Relaxed surfaces of Li2Mn5F12 (P21/c)

Miller indices refer to the conventional cell with roughly a = 16.6 Å, b = 4.8 Å, c = 6.0 Å, beta = 94.6°. A slab's termination, or an adsorbate's site, needn't be the most stable one. Unless it was free, the lattice is the bulk crystal's, which may come from another functional.

A (11-1) slab (72 F, 12 Li and 30 Mn atoms), relaxed in r2SCAN+U:
114
Lattice="7.6695 0 0 3.4461 16.552 0 0 0 26.5299" pbc="T T F"
F 2.438 5.158 7.296
F 6.091 1.776 7.557
F 3.793 8.166 7.927
Mn 5.514 3.522 8.201
F 7.4 4.536 8.198
Mn 1.685 3.644 8.346
Li 5.931 0.236 8.464
F 3.594 2.831 8.542
F 5.01 5.527 8.629
F 5.147 11.015 8.618
Mn 3.028 6.504 8.735
F 8.687 7.415 8.861
F 10.918 15.889 8.891
Mn 6.866 6.39 9.016
Li 1.377 0.219 9.051
F 0.939 1.981 9.215
F 6.442 13.981 9.23
F 6.344 8.382 9.366
Mn 4.383 9.348 9.472
F 4.447 0.173 9.598
Mn 8.194 9.303 9.636
F 2.389 10.239 9.609
F 7.74 11.321 9.935
F 2.074 4.938 9.955
Li 4.126 1.914 10.095
Mn 5.753 12.257 10.095
F 5.797 2.979 10.253
Mn 9.628 12.178 10.271
F 3.789 13.109 10.318
F 3.569 7.603 10.551
F 9.087 14.151 10.627
Li 7.466 2.036 10.662
Mn 7.216 15.093 10.741
Mn 3.332 15.16 10.826
F 5.291 16.126 10.783
F 6.831 5.852 10.994
F 4.997 10.489 11.227
F 6.837 0.487 11.376
F 2.941 2.339 11.409
F 8.18 8.781 11.621
Mn 2.237 4.221 11.901
F 6.396 13.383 11.861
F 7.967 3.303 12.04
Mn 5.978 4.155 12.041
F 4.146 5.133 12.065
Li 2.457 0.747 12.165
F 9.562 11.699 12.264
F 1.636 6.184 12.532
F 7.538 16.324 12.53
Mn 3.566 7.116 12.615
Li 5.714 0.803 12.733
Mn 7.401 7.058 12.659
F 5.521 7.976 12.766
F 3.331 14.612 12.859
F 5.294 2.537 13.075
F 3.024 9.121 13.096
Mn 4.972 9.995 13.265
Mn 8.807 9.995 13.265
F 6.92 10.868 13.434
F 1.204 0.9 13.455
F 6.613 5.377 13.671
Li 0.784 2.634 13.797
F 4.424 12.014 13.764
Mn 6.379 12.873 13.915
Mn 10.213 12.931 13.871
F 2.406 3.665 14
F 8.309 13.806 13.998
F 8.052 8.291 14.266
Li 4.041 2.69 14.365
F 6.201 0.134 14.49
F 5.798 14.856 14.465
Mn 3.966 15.834 14.489
Mn 7.707 15.768 14.629
F 3.549 6.606 14.669
F 9.434 11.209 14.909
F 3.558 1.099 15.121
F 7.331 2.95 15.154
F 4.948 9.501 15.303
F 3.113 14.137 15.536
F 4.653 3.863 15.747
Mn 6.612 4.83 15.704
Mn 2.729 4.897 15.789
Li 6.702 1.401 15.868
F 8.526 5.838 15.903
F 6.375 12.386 15.979
F 6.155 6.881 16.212
F 0.701 0.458 16.277
Mn 7.986 7.811 16.259
Li 2.372 1.524 16.435
Mn 4.191 7.733 16.435
F 2.204 8.668 16.595
F 7.87 15.051 16.575
F 2.051 3.264 16.932
F 7.555 9.751 16.921
Mn 9.419 10.687 16.894
Mn 5.561 10.642 17.058
F 3.6 11.607 17.164
F 5.56 1.456 17.315
F 3.502 6.008 17.3
Li 5.121 3.218 17.479
Mn 3.078 13.6 17.514
F 6.696 4.101 17.639
F 8.927 12.575 17.669
Mn 6.916 13.485 17.795
F 4.797 8.975 17.912
F 4.934 14.463 17.901
F 2.904 0.606 17.988
Li 8.236 3.202 18.066
Mn 8.26 16.345 18.184
F 10.214 15.453 18.332
Mn 4.43 16.468 18.329
F 6.151 11.823 18.602
F 0.407 1.662 18.973
F 7.506 14.831 19.234
